Relaxed surfaces of LaBa2Cu4 (R-3m)

Miller indices refer to the conventional cell with roughly a = 4.4 Å, c = 36.1 Å. A slab's termination, or an adsorbate's site, needn't be the most stable one. Unless it was free, the lattice is the bulk crystal's, which may come from another functional.

A (0001) slab (2 Ba, 4 Cu and 1 La atoms), relaxed in r2SCAN+rVV10:
7
Lattice="4.3709 0 0 -2.1855 3.7853 0 0 0 23.6267" pbc="T T F"
Ba 0 0 7.928
Cu 2.185 1.262 9.985
Cu 0 2.524 9.983
La 0 0 11.813
Cu 2.185 1.262 13.644
Cu 0 2.524 13.642
Ba 0 0 15.699
